Relaxed point defects in ScTiN2 (R-3m)

Each is one defect in a periodic cell, named by the atoms that it adds and removes. Nearby atoms may have rearranged, and its site needn't be the most stable one. Unless it was free, the lattice is the bulk crystal's, which may come from another functional.

Na in place of one Sc atom (N50NaSc24Ti25), relaxed in r2SCAN:
100
Lattice="-7.6707 -4.4287 5.0513 0 8.8574 5.0513 -7.6707 4.4287 -5.0513" pbc="T T T"
Ti -9.187 3.553 -2.538
Ti -6.154 3.553 -2.538
Ti -7.671 6.18 -2.538
N -12.28 1.767 -1.331
N -9.209 1.77 -1.328
N -6.132 1.77 -1.328
N -3.061 1.767 -1.331
N -10.742 4.426 -1.328
N -7.671 4.429 -1.333
N -4.599 4.426 -1.328
N -9.204 7.09 -1.328
N -6.138 7.09 -1.328
N -7.671 9.751 -1.331
Sc -12.304 0 0
Sc -9.212 0 0
Sc -6.129 0 0
Sc -3.037 0 0
Na 0 0 0
Sc -1.519 2.63 0
Sc -10.746 2.653 0.003
Sc -7.671 2.657 -0.002
Sc -4.595 2.653 0.003
Sc -9.205 5.315 -0.002
Sc -6.136 5.315 -0.002
Sc -3.065 5.308 0
Sc -7.671 7.98 0.003
Sc -4.606 7.978 0
Sc -6.152 10.656 0
N -10.744 0.886 1.332
N -7.671 0.887 1.328
N -4.598 0.886 1.332
N -12.276 3.539 1.332
N -9.204 3.543 1.331
N -6.137 3.543 1.331
N -3.066 3.539 1.332
N -10.738 6.199 1.328
N -7.671 6.199 1.331
N -4.604 6.199 1.328
N -9.202 8.862 1.332
N -6.139 8.862 1.332
N -13.763 0.911 1.398
N -1.579 0.911 1.398
N -7.671 11.463 1.398
Ti -10.74 -0.887 2.526
Ti -7.671 -0.872 2.518
Ti -4.602 -0.887 2.526
Ti -12.261 1.779 2.533
Ti -9.202 1.777 2.526
Ti -6.14 1.777 2.526
Ti -3.081 1.779 2.533
Ti -13.809 4.429 2.526
Ti -10.733 4.429 2.526
Ti -7.671 4.429 2.526
Ti -4.609 4.429 2.526
Ti -1.533 4.429 2.526
Ti -12.261 7.079 2.518
Ti -9.202 7.081 2.526
Ti -6.14 7.081 2.526
Ti -3.081 7.079 2.518
Ti -10.74 9.744 2.526
Ti -7.671 9.729 2.533
Ti -4.602 9.744 2.526
N -7.671 -2.606 3.653
N -9.202 -0.004 3.72
N -6.139 -0.004 3.72
N -10.738 2.658 3.723
N -7.671 2.658 3.72
N -4.604 2.658 3.723
N -12.276 5.319 3.72
N -9.204 5.314 3.72
N -6.137 5.314 3.72
N -3.066 5.319 3.72
N -13.763 7.946 3.653
N -1.579 7.946 3.653
N -10.744 7.972 3.72
N -7.671 7.97 3.723
N -4.598 7.972 3.72
Sc -7.671 0.878 5.048
Sc -10.746 6.204 5.048
Sc -4.595 6.204 5.048
Sc -6.152 -1.799 5.051
Sc -4.606 0.879 5.051
Sc -9.205 3.543 5.053
Sc -6.136 3.543 5.053
Sc -3.065 3.549 5.051
Sc -7.671 6.201 5.053
Sc -1.519 6.227 5.051
N -7.671 -0.894 6.382
N -9.204 1.767 6.38
N -6.138 1.767 6.38
N -10.742 4.432 6.38
N -7.671 4.429 6.384
N -4.599 4.432 6.38
N -12.28 7.09 6.382
N -9.209 7.087 6.38
N -6.132 7.087 6.38
N -3.061 7.09 6.382
Ti -7.671 2.677 7.59
Ti -9.187 5.304 7.59
Ti -6.154 5.304 7.59
